Relaxed structures: amorphous Hf69Nb31 oxide

A learned potential made each cell by melting and quenching, and DFT then relaxed it at 0 K.

A cell of the glass, with its volume free (Hf22Nb10O69), relaxed in r2SCAN+rVV10:
101
Lattice="10.8262 0 0 0 10.8262 0 0 0 10.8262" pbc="T T T"
O 10.399 4.965 0.239
O 2.219 10.325 0.28
O 10.6 1.014 0.368
O 1.796 2.506 0.504
O 2.505 5.286 0.54
O 5.247 9.678 0.536
O 4.392 1.206 0.595
O 0.709 7.574 0.554
Nb 8.437 5.1 0.727
O 4.292 7.284 0.716
O 8.896 3.093 0.924
Nb 6.146 8.105 0.882
O 6.542 2.197 1.347
O 8.98 6.834 1.31
Nb 1.316 0.639 1.433
O 6.392 6.047 1.441
O 7.934 9.091 1.503
Nb 9.908 8.543 1.603
O 4.22 3.485 1.691
Hf 4.306 5.48 1.717
Hf 0.963 5.919 1.707
O 0.374 10.037 2.27
Nb 4.907 1.654 2.523
O 2.927 0.981 2.621
O 0.238 4.331 2.649
O 8.044 4.665 2.58
Hf 8.027 2.487 2.736
O 2.639 6.198 2.95
O 6.043 8.092 2.906
O 8.627 0.598 2.951
O 0.044 7.291 3.003
O 5.78 0.133 3.081
O 0.475 1.662 3.261
Hf 7.362 9.654 3.429
Hf 6.943 6.197 3.481
O 9.427 9.087 3.481
O 6.289 2.764 3.704
O 4.96 5.551 3.724
Hf 10.249 0.066 4.21
O 4.039 2.402 4.263
Nb 10.59 3.887 4.383
O 7.965 7.611 4.449
Hf 2.18 1.62 4.472
O 9.052 2.866 4.501
O 9.628 5.558 4.6
O 1.557 3.537 4.944
Nb 2.846 6.483 4.889
Nb 9.94 7.608 4.859
O 1.579 10.626 4.876
Hf 5.194 3.89 5.014
O 6.966 4.961 5.116
O 8.1 10.364 5.197
O 1.119 6.731 5.364
O 3.74 7.872 5.691
O 10.581 9.194 5.659
O 10.612 1.183 5.911
O 3.378 4.977 5.9
O 5.543 0.621 6.286
Hf 8.51 5.085 6.401
O 10.554 4.126 6.473
O 2.607 2.012 6.639
O 9.198 7.046 6.643
O 5.277 3.382 6.925
Hf 1.043 10.398 6.906
Hf 7.17 10.492 6.899
Hf 1.9 3.837 7.134
O 6.301 8.591 7.124
O 3.02 10.208 7.211
Hf 9.812 2.327 7.478
O 8.194 3.521 7.477
Hf 4.323 8.677 7.515
Hf 4.397 1.505 7.608
O 7.03 5.819 7.66
O 8.281 0.995 7.751
O 4.518 6.509 8.194
Hf 7.792 7.605 8.25
O 0.615 8.843 8.176
O 8.555 9.425 8.239
O 0.101 0.634 8.341
Hf 5.624 4.665 8.546
O 0.622 3.265 8.639
O 3.288 3.939 8.602
O 5.142 10.499 8.645
O 1.525 6.384 8.988
O 9.398 6.745 9.244
O 3.232 1.283 9.312
O 5.537 2.604 9.306
Nb 0.175 7.614 9.446
O 3.492 8.604 9.409
Hf 9.348 0.015 9.508
O 9.254 2.26 9.503
Hf 3.369 6.547 9.825
O 6.844 7.648 10.043
O 7.36 4.52 10.113
Nb 3.951 10.494 10.192
Hf 7.316 2.27 10.308
O 7.615 0.376 10.373
O 4.717 4.944 10.387
Hf 3.633 3.008 10.533
Hf 10.802 3.012 10.552
O 9.991 9.199 10.595

A cell of the glass, with its volume free (Hf22Nb10O69), relaxed in r2SCAN+rVV10:
101
Lattice="10.8204 0 0 0 10.8204 0 0 0 10.8204" pbc="T T T"
O 3.403 0.015 0.021
O 7.699 3.198 0.005
O 4.155 8.472 0.307
O 4.32 2.286 0.495
Hf 6.952 5.218 0.462
O 6.918 10.684 0.581
O 9.858 1.174 0.749
O 1.599 8.773 0.708
Hf 6.293 1.819 0.863
O 1.531 1.716 1.014
Hf 6.012 8.838 1.123
O 6.343 6.93 1.173
O 10 3.64 1.335
Hf 0.477 10.585 1.37
Nb 10.069 7.037 1.464
Hf 2.881 7.434 1.592
O 9.845 8.946 1.743
Nb 3.117 1.274 1.751
O 5.96 3.818 1.76
O 8.596 5.849 1.819
O 0.877 6.313 1.831
O 3.717 5.612 2.097
O 5.048 0.607 2.28
O 7.465 1.553 2.638
Hf 9.42 2.255 2.612
O 2.117 10.681 2.605
O 4.393 8.429 2.759
O 7.044 9.412 2.831
Nb 4.717 4.435 3.019
O 9.891 0.164 3.232
O 3.383 2.774 3.167
O 9.85 7.197 3.515
O 2.009 7.822 3.504
O 6.233 5.64 3.579
Hf 8.889 9.101 3.656
Hf 6.252 0.382 3.835
O 0.252 2.268 3.872
Hf 8.311 5.691 3.938
O 8.591 3.624 3.972
O 1.784 4.878 4.014
Nb 0.796 6.386 4.236
Nb 3.698 8.42 4.538
Hf 1.932 3.035 4.721
O 7.731 7.497 4.815
O 4.748 4.274 4.939
O 3.866 6.614 4.856
O 4.494 10.344 4.874
O 10.044 5.304 5.024
O 10.454 9.314 5.04
Hf 10.718 0.537 5.12
O 5.854 1.92 5.103
O 7.703 10.206 5.095
O 1.872 1.01 5.407
Hf 5.74 6.198 5.534
O 5.413 8.217 5.774
O 9.284 1.723 5.854
Nb 9.338 3.617 5.95
O 7.484 4.952 5.889
O 1.123 6.918 5.903
O 2.422 9.054 5.939
O 0.466 3.454 6.292
Nb 5.042 2.964 6.422
O 2.982 3.219 6.444
Nb 7.18 8.879 6.395
Hf 3.241 10.813 6.401
Hf 0.255 8.445 6.881
O 8.95 8.712 7.062
O 5.049 5.329 7.245
O 0.231 10.606 7.164
O 4.478 1.331 7.303
O 7.097 7.032 7.542
O 6.31 3.136 7.723
O 8.899 3.911 7.739
O 6.563 9.995 7.723
O 10.269 6.849 7.926
Hf 1.548 3.599 8.08
Hf 7.092 4.962 8.052
O 2.199 5.545 8.085
O 2.981 10.576 8.433
O 3.945 8.059 8.657
O 1.32 8.383 8.68
Nb 10.499 0.296 8.901
O 0.388 2.09 8.915
Hf 3.989 6.13 8.908
Hf 8.566 7.658 8.946
O 3.14 3.097 9.071
O 8.826 1.268 9.153
O 9.302 9.621 9.311
Hf 4.021 1.382 9.407
Hf 0.82 6.382 9.365
Hf 7.407 10.605 9.476
O 5.986 1.274 9.648
O 0.231 4.482 9.568
O 8.131 5.728 9.674
O 5.621 5.232 9.754
Nb 2.771 9.171 9.831
O 7.098 8.585 10.071
O 0.898 10.552 10.161
Hf 9.716 2.966 10.337
O 10.045 7.219 10.442
O 2.603 6.533 10.454

A cell of the glass, with its volume free (Hf22Nb10O69), relaxed in r2SCAN+rVV10:
101
Lattice="10.7897 0 0 0 10.7897 0 0 0 10.7897" pbc="T T T"
O 6.043 0.502 0.05
Hf 3.328 5.644 0.076
Hf 4.518 2.081 0.152
O 3.558 0.03 0.35
O 6.171 3.174 0.293
O 9.038 3.671 0.619
O 6.534 8.662 0.747
O 8.101 6.071 0.78
O 9.082 0.676 0.856
Hf 10.537 2.205 0.973
O 3.636 3.818 0.963
O 1.592 5.23 1.224
Nb 9.924 5.273 1.46
Hf 8.306 7.96 1.473
O 1.683 2.161 1.647
Hf 5.325 10.413 1.736
O 3.991 6.299 2.069
O 4.815 1.514 2.178
Nb 2.207 3.749 2.369
O 0.05 3.881 2.494
O 10.06 6.838 2.48
Nb 8.368 0.588 2.728
O 3.965 9.28 2.691
O 9.08 9.451 2.718
O 9.898 1.792 3.041
O 7.222 2.003 3.009
O 8.607 4.809 3.062
O 1.597 7.709 3.078
O 7.408 7.485 3.214
O 6.724 10.218 3.192
O 3.94 3.848 3.484
O 1.752 10.724 3.692
Nb 3.926 5.92 3.801
Nb 2.54 9.07 3.845
Hf 5.484 2.642 4.042
O 2.012 5.313 3.966
Nb 9.441 3.38 4.138
O 1.674 2.766 4.306
O 5.644 5.457 4.332
Hf 7.551 5.882 4.475
Hf 0.38 6.802 4.471
Hf 8.082 9.043 4.512
O 8.667 0.246 4.669
O 4.35 1.239 4.737
O 7.544 3.716 4.817
O 3.817 7.601 4.837
O 10.492 4.742 4.949
O 9.19 7.277 5.065
Hf 2.457 1.125 5.177
O 0.816 8.569 5.326
O 6.588 7.971 5.592
Hf 1.65 4.159 5.799
O 9.392 2.565 5.903
O 3.109 9.806 5.852
O 5.578 3.076 6.159
Nb 4.941 8.683 6.237
O 1.359 6.192 6.289
O 0.653 0.558 6.352
O 3.478 4.837 6.387
O 7.795 5.618 6.502
O 8.696 9.379 6.534
Hf 9.212 0.645 6.658
O 2.61 2.396 6.856
Hf 7.451 3.508 6.918
O 5.711 10.186 6.895
Hf 1.264 9.542 6.993
Hf 8.505 7.387 7.211
O 7.54 1.477 7.441
O 0.642 3.774 7.573
O 4.624 7.471 7.573
Hf 2.861 6.343 7.705
Hf 4.344 3.397 7.824
O 10.099 6.592 8.088
O 2.094 8.191 8.251
O 6.253 4.133 8.433
O 10.087 1.094 8.464
O 10.582 9.297 8.464
O 2.263 10.747 8.525
Hf 1.348 1.881 8.65
O 8.753 4.166 8.691
O 7.296 7.489 8.729
Hf 6.259 0.262 8.753
O 5.101 1.808 8.845
Nb 10.505 4.703 8.945
O 3.799 5.015 8.927
O 4.922 9.508 9.243
O 1.616 5.959 9.327
O 8.086 10.404 9.28
O 2.954 2.568 9.513
Hf 0.387 7.674 9.639
Hf 5.753 7.724 9.941
Nb 3.011 9.567 9.909
Nb 9.793 10.494 9.921
O 0.38 3.295 10.042
Hf 7.153 4.556 10.298
O 3.703 7.626 10.322
O 0.554 0.798 10.488
O 10.329 5.97 10.502
O 5.576 5.841 10.603
O 9.651 8.671 10.766
O 1.525 8.843 10.788
